Relaxed structures: SrH4O2Br2

In SrH4O2Br2, a fraction x of the Br atoms was replaced by Cl. Every composition used one cell of 9 atoms with 2 of these sites, and the atoms and the lattice relaxed.

SrH4O2Br2 (C2/m), relaxed in MS0 (VASP):
{"group": "C2/m", "cell": {"a": 9.596, "b": 9.415, "c": 4.544, "beta": 110.91}, "sites": [["Br", "4i", 0.2321, 0, 0.6721], ["H", "8j", 0.0836, 0.327, 0.1074], ["O", "4g", 0, 0.2644, 0], ["Sr", "2a", 0, 0, 0]]}

SrH4O2Br2 (C2/m), relaxed in HSEsol (our DFT code):
{"group": "C2/m", "cell": {"a": 9.528, "b": 9.389, "c": 4.521, "beta": 111.93}, "sites": [["Br", "4i", 0.2309, 0, 0.6793], ["H", "8j", 0.0848, 0.3248, 0.1083], ["O", "4g", 0, 0.2617, 0], ["Sr", "2a", 0, 0, 0]]}

SrH4O2Br2 (C2/m), relaxed in HSE06 (our DFT code):
{"group": "C2/m", "cell": {"a": 9.624, "b": 9.547, "c": 4.571, "beta": 111.55}, "sites": [["Br", "4i", 0.2302, 0, 0.6751], ["H", "8j", 0.0829, 0.3228, 0.109], ["O", "4g", 0, 0.261, 0], ["Sr", "2a", 0, 0, 0]]}

SrH4O2BrCl (Cm), relaxed in LDA (our DFT code):
{"group": "Cm", "cell": {"a": 7.539, "b": 8.97, "c": 4.333, "beta": 99.59}, "sites": [["Br", "2a", 0.236, 0.5, 0.4458], ["Cl", "2a", 0.2643, 0, 0.5878], ["H", "4b", 0.071, 0.3365, 0.1427], ["H", "4b", 0.4241, 0.166, 0.8366], ["O", "4b", 0.4968, 0.2317, 0.9933], ["Sr", "2a", 0.0162, 0, 0.0212]]}

SrH4O2BrCl (Cm), relaxed in r2SCAN (our DFT code):
{"group": "Cm", "cell": {"a": 7.977, "b": 9.399, "c": 4.427, "beta": 101.09}, "sites": [["Br", "2a", 0.2437, 0.5, 0.4343], ["Cl", "2a", 0.255, 0, 0.6], ["H", "4b", 0.0696, 0.3295, 0.1327], ["H", "4b", 0.4258, 0.1755, 0.8446], ["O", "4b", 0.4975, 0.236, 0.9946], ["Sr", "2a", 0.0153, 0, 0.0219]]}

SrH4O2BrCl (Cm), relaxed in MS0 (VASP):
{"group": "Cm", "cell": {"a": 8.138, "b": 9.354, "c": 4.462, "beta": 102.61}, "sites": [["Br", "2a", 0.2475, 0.5, 0.4213], ["Cl", "2a", 0.2522, 0, 0.6112], ["H", "4b", 0.0726, 0.3312, 0.1305], ["H", "4b", 0.4219, 0.1733, 0.8486], ["O", "4b", 0.4979, 0.2341, 0.9937], ["Sr", "2a", 0.0155, 0, 0.0219]]}

SrH4O2BrCl (Cm), relaxed in HSEsol (our DFT code):
{"group": "Cm", "cell": {"a": 8.574, "b": 9.301, "c": 4.429, "beta": 106.64}, "sites": [["Br", "2a", 0.2388, 0, 0.6135], ["Cl", "2a", 0.2589, 0.5, 0.3557], ["H", "4b", 0.0854, 0.3254, 0.1406], ["H", "4b", 0.4216, 0.1704, 0.8782], ["O", "4b", 0.0018, 0.2639, 0.0079], ["Sr", "2a", 0.4846, 0.5, 0.9774]]}

SrH4O2BrCl (Cm), relaxed in vdW-DF-C09 (SIESTA):
{"group": "Cm", "cell": {"a": 7.607, "b": 9.055, "c": 4.372, "beta": 98.43}, "sites": [["Br", "2a", 0.2354, 0.5, 0.4526], ["Cl", "2a", 0.2658, 0, 0.5765], ["H", "4b", 0.0674, 0.3384, 0.1446], ["H", "4b", 0.4274, 0.164, 0.8369], ["O", "4b", 0.4963, 0.2299, 0.9946], ["Sr", "2a", 0.0165, 0, 0.0188]]}

SrH4O2Cl2 (C2/m), relaxed in PBEsol (VASP) (doubtful):
{"group": "C2/m", "cell": {"a": 7.998, "b": 9.157, "c": 4.358, "beta": 104.92}, "sites": [["Cl", "4i", 0.2465, 0, 0.6118], ["H", "8j", 0.083, 0.3348, 0.1438], ["O", "4g", 0, 0.2688, 0], ["Sr", "2a", 0, 0, 0]]}

SrH4O2Cl2 (C2/m), relaxed in LDA (our DFT code):
{"group": "C2/m", "cell": {"a": 7.321, "b": 8.909, "c": 4.264, "beta": 100.16}, "sites": [["Cl", "4i", 0.2375, 0.5, 0.4259], ["H", "8j", 0.0755, 0.3385, 0.1573], ["O", "4g", 0, 0.2711, 0], ["Sr", "2a", 0, 0, 0]]}

SrH4O2Cl2 (C2/m), relaxed in r2SCAN (our DFT code):
{"group": "C2/m", "cell": {"a": 7.784, "b": 9.321, "c": 4.35, "beta": 101.84}, "sites": [["Cl", "4i", 0.2469, 0.5, 0.4125], ["H", "8j", 0.0742, 0.3306, 0.1479], ["O", "4g", 0, 0.267, 0], ["Sr", "2a", 0, 0, 0]]}

SrH4O2Cl2 (C2/m), relaxed in MS0 (VASP):
{"group": "C2/m", "cell": {"a": 7.957, "b": 9.277, "c": 4.379, "beta": 103.41}, "sites": [["Cl", "4i", 0.2496, 0, 0.5998], ["H", "8j", 0.0778, 0.3325, 0.1448], ["O", "4g", 0, 0.2688, 0], ["Sr", "2a", 0, 0, 0]]}

SrH4O2Cl2 (C2/m), relaxed in HSEsol (our DFT code) (doubtful: it relaxed to a cell whose proportions differ from the given one's by over 8%):
{"group": "C2/m", "cell": {"a": 8.691, "b": 9.168, "c": 4.356, "beta": 109.46}, "sites": [["Cl", "4i", 0.2318, 0, 0.6506], ["H", "8j", 0.0871, 0.3331, 0.1263], ["O", "4g", 0, 0.2685, 0], ["Sr", "2a", 0, 0, 0]]}

SrH4O2Cl2 (C2/m), relaxed in HSE06 (VASP) (doubtful: it relaxed to a cell whose proportions differ from the given one's by over 8%):
{"group": "C2/m", "cell": {"a": 8.791, "b": 9.283, "c": 4.392, "beta": 109.13}, "sites": [["Cl", "4i", 0.2314, 0, 0.6483], ["H", "8j", 0.0858, 0.3322, 0.1255], ["O", "4g", 0, 0.2688, 0], ["Sr", "2a", 0, 0, 0]]}

SrH4O2Cl2 (C2/m), relaxed in vdW-DF-C09 (SIESTA):
{"group": "C2/m", "cell": {"a": 7.379, "b": 8.99, "c": 4.301, "beta": 98.87}, "sites": [["Cl", "4i", 0.2361, 0.5, 0.4359], ["H", "8j", 0.0719, 0.3405, 0.1579], ["O", "4g", 0, 0.2729, 0], ["Sr", "2a", 0, 0, 0]]}
